Relaxed structures: F-43m BeSe(110) on P3121 AlAsO4(01-12)

4 cells of BeSe(110) on 1 of AlAsO4(01-12), with [001] along [2-1-10]; the film is strained by −3.2% and −3.8% in the plane and +2.1% along its normal. The learned potential PET-MAD placed the film on the substrate, for up to three pairs of terminations. DFT then relaxed up to 6 Å on each side of the interface, with the rest of the substrate held and the rest of the film rigid, and the same atoms of each slab alone.

The interface (18 Al, 18 As, 40 Be, 72 O and 40 Se atoms), relaxed in r2SCAN+rVV10:
188
Lattice="4.9585 0 0 0 14.1191 0 0 0 51.84" pbc="T T F"
O 3.459 9.316 6.785
O 2.095 3.025 7.25
O 4.76 0.698 7.69
O 4.281 5.431 7.679
O 1.508 7.55 7.702
As 3.171 4.163 8.085
As 2.613 8.801 8.058
Al 0.727 2.214 8.168
O 2.534 13.107 8.234
Al 0.78 6.212 8.542
O 0.008 12.183 8.547
As 4.095 13.603 8.642
O 4.285 3.105 8.787
O 1.953 4.907 8.949
O 1.782 10.094 8.876
Al 1.63 11.778 8.968
O 3.569 8.296 9.408
O 1.459 1.613 9.638
O 0.967 6.855 10.193
O 3.972 13.967 10.297
O 1.796 12.07 10.937
Al 3.614 8.933 11.02
O 4.242 5.036 11.106
As 1.125 1.987 11.236
O 4.547 10.475 11.344
Al 2.819 13.523 11.534
O 1.927 3.401 11.613
As 0.222 6.349 11.582
O 4.486 2.2 11.675
O 2.071 9.417 11.734
Al 3.6 3.691 11.971
O 4.238 7.649 12.038
As 1.114 10.758 11.962
O 1.722 0.654 12.053
O 1.236 5.972 12.875
O 3.72 13.052 12.949
O 1.241 11.162 13.594
O 3.716 4.123 13.668
O 1.759 2.447 14.505
O 4.201 9.442 14.49
Al 1.12 6.404 14.572
As 3.593 13.457 14.581
O 4.437 0.767 14.876
O 2.001 7.886 14.898
As 2.731 3.742 14.976
Al 0.239 10.801 14.976
O 4.437 6.716 15.075
O 2.001 13.716 15.053
Al 1.12 1.079 15.38
O 1.759 5.036 15.446
As 3.593 8.146 15.37
O 4.201 12.161 15.462
O 3.716 3.36 16.284
O 1.241 10.44 16.357
O 3.72 8.55 17.002
O 1.236 1.511 17.076
O 1.722 6.83 17.898
O 4.238 13.954 17.913
Al 3.6 3.792 17.98
As 1.114 10.845 17.989
O 4.48 5.274 18.307
O 1.958 12.274 18.285
As 0.252 1.13 18.384
Al 2.718 8.189 18.384
O 1.958 4.104 18.484
O 4.48 11.104 18.462
As 1.114 5.533 18.779
Al 3.6 12.586 18.788
O 4.238 2.424 18.855
O 1.722 9.549 18.87
O 1.236 0.748 19.692
O 3.72 7.828 19.766
O 1.241 5.938 20.411
O 3.716 13.018 20.484
Al 1.141 1.207 21.392
O 4.19 4.207 21.38
As 3.645 8.275 21.385
O 1.793 11.353 21.515
O 4.538 9.683 21.607
O 2.031 2.66 21.789
Al 0.229 5.582 21.781
As 2.774 12.672 21.822
O 4.459 1.499 21.905
O 2.066 8.525 21.872
As 3.615 2.91 22.278
O 4.242 6.979 22.265
Al 1.158 9.944 22.325
O 1.816 13.97 22.27
O 1.285 5.28 23.124
O 3.811 12.325 23.097
O 3.785 3.264 23.898
O 1.132 10.217 24.116
O 3.744 8.958 24.164
As 1.24 5.71 24.738
Al 3.65 12.826 24.761
O 1.732 1.741 25.013
O 2.039 7.174 24.959
As 4.73 9.976 25.075
O 4.56 0.117 25.179
O 4.621 6.075 25.245
O 1.997 13.101 25.2
Al 3.692 7.554 25.285
Al 2.919 3.012 25.433
O 1.95 4.497 25.592
As 1.171 0.352 25.733
O 4.165 11.416 25.681
O 4.592 8.827 26.42
O 3.885 2.531 26.727
Be 4.608 2.492 27.982
Be 0.246 8.995 27.967
Se 1.479 10.831 27.972
Se 0.984 0.361 28.08
Se 1.54 7.262 28.115
Se 1.353 3.77 28.29
Be 0.279 12.46 28.469
Be 0.408 5.568 28.673
Se 3.881 9.066 29.916
Be 2.505 10.742 29.939
Be 2.553 7.345 30.04
Se 3.762 12.569 30.026
Be 2.595 0.274 30.099
Se 3.756 2.034 30.055
Be 2.453 3.771 30.119
Se 3.78 5.549 30.125
Se 1.287 0.235 31.863
Be 0.02 2.026 31.893
Be 0.048 5.565 31.939
Se 1.327 7.329 31.903
Be 0.027 9.071 31.855
Se 1.331 10.822 31.86
Be 0.04 12.567 31.91
Se 1.286 3.781 31.965
Be 2.515 0.245 33.756
Se 3.787 2.012 33.756
Be 2.515 3.775 33.756
Se 3.787 5.542 33.756
Be 2.515 7.305 33.756
Se 3.787 9.071 33.756
Be 2.515 10.835 33.756
Se 3.787 12.601 33.756
Se 1.308 0.247 35.617
Be 0.036 2.01 35.617
Se 1.308 3.777 35.617
Be 0.036 5.54 35.617
Se 1.308 7.306 35.617
Be 0.036 9.07 35.617
Se 1.308 10.836 35.617
Be 0.036 12.6 35.617
Be 2.515 0.245 37.478
Se 3.787 2.012 37.478
Be 2.515 3.775 37.478
Se 3.787 5.542 37.478
Be 2.515 7.305 37.478
Se 3.787 9.071 37.478
Be 2.515 10.835 37.478
Se 3.787 12.601 37.478
Se 1.308 0.247 39.339
Be 0.036 2.01 39.339
Se 1.308 3.777 39.339
Be 0.036 5.54 39.339
Se 1.308 7.306 39.339
Be 0.036 9.07 39.339
Se 1.308 10.836 39.339
Be 0.036 12.6 39.339
Be 2.524 0.245 41.168
Se 3.799 2.01 41.204
Be 2.524 3.775 41.168
Se 3.799 5.54 41.204
Be 2.524 7.304 41.168
Se 3.799 9.07 41.204
Be 2.524 10.834 41.168
Se 3.799 12.6 41.204
Se 1.31 0.245 43.022
Se 1.31 3.774 43.022
Se 1.31 7.304 43.022
Se 1.31 10.834 43.022
Be 0.025 2.009 43.116
Be 0.025 5.539 43.116
Be 0.025 9.069 43.116
Be 0.025 12.598 43.116
Be 2.887 0.242 44.484
Be 2.887 3.772 44.484
Be 2.887 7.302 44.484
Be 2.887 10.832 44.484
Se 3.9 2.007 45.061
Se 3.9 5.537 45.061
Se 3.9 9.067 45.061
Se 3.9 12.597 45.061

The strained slab of F-43m BeSe(110) alone (40 Be and 40 Se atoms), relaxed in r2SCAN+rVV10:
80
Lattice="4.9585 0 0 0 14.1191 0 0 0 30.24" pbc="T T F"
Se 1.377 0.252 6.594
Se 1.377 3.782 6.593
Se 1.377 7.311 6.594
Se 1.377 10.841 6.594
Be 0.355 2.017 7.165
Be 0.355 5.546 7.165
Be 0.354 9.076 7.165
Be 0.354 12.606 7.165
Be 2.468 0.252 8.539
Be 2.468 3.782 8.539
Be 2.468 7.311 8.539
Be 2.468 10.841 8.539
Se 3.753 2.017 8.638
Se 3.753 5.547 8.638
Se 3.752 9.076 8.638
Se 3.753 12.606 8.638
Se 1.286 0.252 10.456
Be 0.007 2.017 10.494
Se 1.286 3.782 10.456
Be 0.007 5.547 10.494
Se 1.286 7.311 10.456
Be 0.007 9.076 10.494
Se 1.286 10.841 10.456
Be 0.008 12.606 10.494
Be 2.48 0.251 12.328
Se 3.752 2.017 12.328
Be 2.48 3.781 12.328
Se 3.752 5.547 12.328
Be 2.48 7.311 12.328
Se 3.752 9.077 12.328
Be 2.48 10.84 12.328
Se 3.752 12.607 12.328
Se 1.272 0.252 14.189
Be 0 2.016 14.189
Se 1.272 3.782 14.189
Be 0 5.546 14.189
Se 1.272 7.312 14.189
Be 0 9.075 14.189
Se 1.272 10.842 14.189
Be 0 12.605 14.189
Be 2.48 0.251 16.05
Se 3.752 2.017 16.05
Be 2.48 3.781 16.05
Se 3.752 5.547 16.05
Be 2.48 7.311 16.05
Se 3.752 9.077 16.05
Be 2.48 10.84 16.05
Se 3.752 12.607 16.05
Se 1.272 0.252 17.911
Be 0 2.016 17.911
Se 1.272 3.782 17.911
Be 0 5.546 17.911
Se 1.272 7.312 17.911
Be 0 9.075 17.911
Se 1.272 10.842 17.911
Be 0 12.605 17.911
Be 2.489 0.251 19.74
Be 2.489 3.78 19.74
Be 2.489 7.31 19.74
Be 2.489 10.84 19.74
Se 3.763 2.016 19.776
Se 3.763 5.546 19.776
Se 3.763 9.075 19.776
Se 3.763 12.605 19.776
Se 1.275 0.25 21.594
Se 1.275 3.78 21.594
Se 1.275 7.31 21.594
Se 1.275 10.839 21.594
Be 4.948 2.015 21.688
Be 4.948 5.545 21.688
Be 4.948 9.074 21.688
Be 4.948 12.604 21.688
Be 2.852 0.248 23.056
Be 2.852 3.778 23.056
Be 2.852 7.308 23.056
Be 2.852 10.837 23.056
Se 3.865 2.013 23.633
Se 3.865 5.543 23.633
Se 3.865 9.073 23.633
Se 3.865 12.602 23.633
